Relaxed surfaces of CsTa8Te12 (P-1)

Miller indices refer to the conventional cell with roughly a = 7.0 Å, b = 10.4 Å, c = 17.4 Å, alpha = 92.2°, beta = 84.2°, gamma = 80.3°. A slab's termination, or an adsorbate's site, needn't be the most stable one. Unless it was free, the lattice is the bulk crystal's, which may come from another functional.

A (001) slab with Ta16Te24 beyond the crystal's formula (2 Cs, 32 Ta and 48 Te atoms), relaxed in r2SCAN+rVV10:
82
Lattice="7.0398 0 0 1.7589 10.2671 0 0 0 45.995" pbc="T T F"
Te 2.638 6.5 8.246
Te 6.157 6.501 8.247
Te 0.878 2.905 9.048
Te 4.398 2.905 9.048
Te 4.397 9.772 8.996
Te 7.917 9.772 8.996
Ta 4.398 5.572 10.202
Ta 7.917 5.572 10.202
Ta 2.637 8.072 10.542
Ta 6.157 8.073 10.542
Ta 0.878 0.801 10.878
Ta 4.398 0.801 10.878
Ta 2.638 3.321 11.166
Ta 6.158 3.321 11.166
Te 2.638 5.944 12.325
Te 6.157 5.944 12.325
Te 4.397 9.378 12.42
Te 7.917 9.378 12.42
Te 0.878 2.418 13.121
Te 4.398 2.417 13.121
Te 4.396 6.851 15.573
Te 7.919 6.853 15.572
Te 6.157 10.141 16.29
Te 2.637 10.18 16.294
Te 2.638 3.289 16.36
Te 6.158 3.289 16.355
Ta 2.635 5.923 17.526
Ta 6.159 5.914 17.515
Ta 4.366 8.471 17.819
Ta 7.948 8.47 17.82
Ta 2.659 1.185 18.183
Ta 6.137 1.188 18.18
Ta 0.876 3.705 18.473
Ta 4.4 3.7 18.476
Te 4.413 6.352 19.631
Te 7.901 6.352 19.634
Te 6.157 9.709 19.699
Te 2.637 9.784 19.727
Te 2.629 2.821 20.454
Te 6.167 2.816 20.452
Cs 2.637 7.256 22.818
Cs 4.4 0.876 23.177
Te 4.408 5.312 25.541
Te 7.909 5.316 25.543
Te 6.158 8.615 26.268
Te 2.638 8.691 26.296
Te 2.623 1.78 26.364
Te 6.175 1.78 26.361
Ta 2.636 4.432 27.519
Ta 6.161 4.428 27.522
Ta 4.378 6.947 27.812
Ta 7.939 6.944 27.815
Ta 4.429 9.929 28.176
Ta 7.887 9.929 28.175
Ta 0.877 2.218 28.48
Ta 4.401 2.209 28.469
Te 0.879 4.843 29.64
Te 4.398 4.843 29.635
Te 6.158 8.22 29.701
Te 2.638 8.258 29.705
Te 2.641 1.281 30.422
Te 6.157 1.279 30.423
Te 2.639 5.715 32.874
Te 6.158 5.714 32.874
Te 4.398 9.021 33.575
Te 7.918 9.021 33.576
Te 0.879 2.188 33.67
Te 4.399 2.188 33.67
Ta 0.879 4.811 34.829
Ta 4.399 4.811 34.829
Ta 2.638 7.331 35.117
Ta 6.158 7.331 35.117
Ta 0.879 0.06 35.453
Ta 4.399 0.06 35.453
Ta 2.639 2.56 35.793
Ta 6.159 2.56 35.793
Te 2.639 5.227 36.947
Te 6.158 5.227 36.947
Te 4.398 8.627 36.999
Te 7.918 8.627 36.999
Te 0.879 1.631 37.748
Te 4.399 1.632 37.749

A (001) slab (2 Cs, 16 Ta and 24 Te atoms), relaxed in r2SCAN+rVV10:
42
Lattice="7.0398 0 0 1.7589 10.2671 0 0 0 31.1928" pbc="T T F"
Te 2.635 7.471 8.171
Te 6.159 7.471 8.169
Te 2.638 0.474 8.902
Te 6.158 0.516 8.906
Te 0.878 3.875 8.897
Te 4.397 3.875 8.891
Ta 4.4 6.539 10.138
Ta 7.914 6.548 10.148
Ta 2.605 9.062 10.436
Ta 6.189 9.06 10.436
Ta 0.902 1.802 10.778
Ta 4.374 1.803 10.775
Ta 2.641 4.303 11.009
Ta 6.154 4.308 11.006
Te 2.638 0.055 12.304
Te 6.158 0.138 12.326
Te 2.652 6.944 12.257
Te 6.142 6.943 12.261
Te 0.868 3.457 13.011
Te 4.408 3.451 13.011
Cs 7.921 7.986 15.424
Cs 2.637 1.57 15.769
Te 2.65 6.098 18.181
Te 6.15 6.104 18.182
Te 0.866 2.611 18.936
Te 4.416 2.613 18.931
Te 4.4 9.418 18.867
Te 7.92 9.501 18.889
Ta 4.403 5.248 20.187
Ta 7.917 5.252 20.184
Ta 2.616 7.754 20.415
Ta 6.184 7.752 20.418
Ta 0.913 0.493 20.757
Ta 4.369 0.495 20.756
Ta 2.644 3.008 21.044
Ta 6.158 3.016 21.054
Te 2.64 5.68 22.296
Te 6.161 5.68 22.302
Te 4.4 9.04 22.286
Te 7.92 9.082 22.291
Te 0.883 2.085 23.022
Te 4.399 2.085 23.024

A (001) slab with Ta16Te24 beyond the crystal's formula (6 Cs, 64 Ta and 96 Te atoms), relaxed in r2SCAN+rVV10:
166
Lattice="10.4167 0 0 -2.3774 13.8774 0 0 0 51.4804" pbc="T T F"
Cs 7.233 7.475 8.417
Te 6.128 1.934 10.979
Te 5.503 5.391 10.982
Te 4.904 8.89 10.98
Te 4.341 12.357 10.98
Te 9.662 0.762 11.714
Te 9.052 4.229 11.711
Te 7.864 11.168 11.713
Te 2.293 3.071 11.755
Te 1.696 6.54 11.76
Te 8.513 7.708 11.763
Te 1.102 10.007 11.762
Te 0.51 13.478 11.761
Ta 5.514 0.051 12.943
Ta 4.915 3.51 12.943
Ta 4.315 6.99 12.945
Ta 3.723 10.464 12.945
Ta 7.687 2.195 13.263
Ta 7.097 5.678 13.261
Ta 6.501 9.149 13.262
Ta 5.9 12.631 13.263
Ta 0.224 2.72 13.593
Ta -0.36 6.152 13.608
Ta -0.967 9.688 13.609
Ta -1.559 13.119 13.595
Ta 3.007 1.411 13.874
Ta 2.416 4.877 13.877
Ta 1.828 8.345 13.882
Ta 1.226 11.814 13.878
Te 9.28 0.697 15.14
Te 5.598 1.85 15.067
Te 8.668 4.158 15.139
Te 5.011 5.321 15.059
Te 8.09 7.634 15.14
Te 4.416 8.792 15.063
Te 7.478 11.107 15.141
Te 3.816 12.26 15.067
Te 1.814 2.988 15.837
Te 1.23 6.457 15.844
Te 0.634 9.928 15.845
Te 0.034 13.398 15.836
Te 6.853 0.28 18.323
Te 6.255 3.752 18.324
Te 5.664 7.218 18.322
Te 5.066 10.691 18.324
Te 9.789 2.57 19.038
Te 9.235 6.046 19.042
Te 8.601 9.51 19.038
Te 8.046 12.985 19.042
Te 3.04 1.414 19.094
Te 2.446 4.881 19.101
Te 1.851 8.352 19.096
Te 1.257 11.822 19.1
Ta 5.629 1.855 20.267
Ta 5.043 5.33 20.277
Ta 4.44 8.794 20.267
Ta 3.854 12.27 20.278
Ta 8.448 0.523 20.572
Ta 7.844 4.054 20.57
Ta 7.259 7.461 20.571
Ta 6.655 10.994 20.57
Ta 0.968 1.081 20.923
Ta 0.378 4.505 20.926
Ta -0.222 8.02 20.923
Ta -0.811 11.444 20.926
Ta 3.149 3.214 21.217
Ta 2.559 6.689 21.213
Ta 1.96 10.155 21.216
Ta 1.37 13.63 21.214
Te 6.352 0.212 22.387
Te 9.37 2.498 22.447
Te 5.764 3.65 22.383
Te 5.163 7.15 22.386
Te 8.181 9.437 22.447
Te 4.575 10.589 22.383
Te 8.855 5.981 22.472
Te 7.666 12.92 22.472
Te 2.578 1.324 23.194
Te 1.985 4.814 23.194
Te 1.389 8.263 23.193
Te 0.796 11.753 23.194
Cs 6.432 5.568 25.555
Cs 5.243 12.507 25.555
Cs 0.394 2.747 25.926
Cs -0.795 9.686 25.925
Te 5.437 0.053 28.288
Te 4.842 3.502 28.286
Te 4.249 6.991 28.286
Te 3.653 10.44 28.286
Te 8.388 2.334 29.009
Te 7.873 5.817 29.033
Te 7.199 9.272 29.008
Te 6.684 12.756 29.033
Te 1.663 1.165 29.095
Te 1.062 4.665 29.097
Te 0.474 8.103 29.093
Te -0.126 11.604 29.098
Ta 4.267 1.626 30.267
Ta 3.677 5.101 30.264
Ta 3.078 8.563 30.267
Ta 2.488 12.038 30.264
Ta 7.048 0.296 30.557
Ta 6.448 3.81 30.554
Ta 5.858 7.234 30.557
Ta 5.259 10.748 30.554
Ta 9.983 0.854 30.91
Ta 9.399 4.261 30.91
Ta 8.795 7.793 30.909
Ta 8.21 11.199 30.91
Ta 1.783 2.985 31.203
Ta 1.197 6.46 31.213
Ta 0.595 9.923 31.202
Ta 0.008 13.399 31.214
Te 8.007 2.269 32.439
Te 4.38 3.434 32.38
Te 7.453 5.745 32.442
Te 3.786 6.902 32.387
Te 6.819 9.207 32.439
Te 3.192 10.371 32.38
Te 6.265 12.683 32.443
Te 2.597 13.84 32.385
Te 1.162 1.097 33.158
Te 0.571 4.564 33.156
Te -0.027 8.035 33.158
Te -0.618 11.502 33.156
Te 5.597 1.858 35.636
Te 5.012 5.327 35.643
Te 4.415 8.794 35.645
Te 3.815 12.265 35.636
Te 9.153 0.681 36.34
Te 8.575 4.157 36.341
Te 7.962 7.618 36.34
Te 7.388 11.086 36.34
Te 1.815 2.995 36.421
Te 1.229 6.465 36.413
Te 0.632 9.932 36.413
Te 0.033 13.401 36.417
Ta 4.41 3.439 37.604
Ta 3.819 6.904 37.606
Ta 3.223 10.379 37.602
Ta 2.621 13.847 37.598
Ta 7.186 2.163 37.873
Ta 6.602 5.595 37.887
Ta 6.008 9.074 37.885
Ta 5.415 12.505 37.872
Ta -0.271 2.638 38.22
Ta -0.861 6.12 38.217
Ta -1.452 9.562 38.217
Ta -2.052 13.043 38.218
Ta 2.511 1.325 38.535
Ta 1.911 4.805 38.537
Ta 1.312 8.264 38.537
Ta 0.726 11.729 38.535
Te 8.73 0.607 39.717
Te 5.13 1.775 39.721
Te 4.533 5.244 39.725
Te 3.939 8.715 39.72
Te 3.347 12.186 39.718
Te 8.191 4.087 39.77
Te 7.581 7.553 39.767
Te 7.002 11.025 39.768
Te 1.323 2.925 40.499
Te 0.698 6.382 40.501
Te 0.107 9.836 40.5
Te -0.456 13.303 40.5
Cs 10.01 0.841 43.064

A (001) slab (2 Cs, 16 Ta and 24 Te atoms), relaxed in r2SCAN+rVV10:
42
Lattice="7.0398 0 0 1.7589 10.2671 0 0 0 34.1073" pbc="T T F"
Cs 7.933 8.209 8.487
Te 2.65 6.156 10.937
Te 6.146 6.159 10.931
Te 0.878 2.614 11.709
Te 4.399 2.615 11.705
Te 4.397 9.459 11.651
Te 7.917 9.559 11.722
Ta 4.403 5.263 12.905
Ta 7.913 5.267 12.903
Ta 2.62 7.797 13.204
Ta 6.175 7.793 13.205
Ta 0.928 0.524 13.56
Ta 4.349 0.525 13.559
Ta 2.64 3.048 13.826
Ta 6.156 3.055 13.829
Te 2.638 5.69 15.018
Te 6.159 5.687 15.026
Te 4.397 9.065 15.088
Te 7.917 9.115 15.092
Te 0.879 2.142 15.796
Te 4.397 2.138 15.798
Te 4.398 6.702 18.312
Te 7.92 6.706 18.31
Te 2.639 10.046 19.019
Te 6.159 9.996 19.015
Te 2.64 3.154 19.089
Te 6.158 3.157 19.082
Ta 2.637 5.796 20.281
Ta 6.161 5.789 20.278
Ta 4.349 8.319 20.547
Ta 7.969 8.319 20.549
Ta 2.658 1.047 20.904
Ta 6.142 1.051 20.902
Ta 0.875 3.581 21.202
Ta 4.404 3.576 21.204
Te 4.4 6.23 22.399
Te 7.918 6.229 22.403
Te 6.159 9.552 22.386
Te 2.639 9.652 22.456
Te 2.627 2.688 23.171
Te 6.171 2.685 23.176
Cs 4.384 0.635 25.62
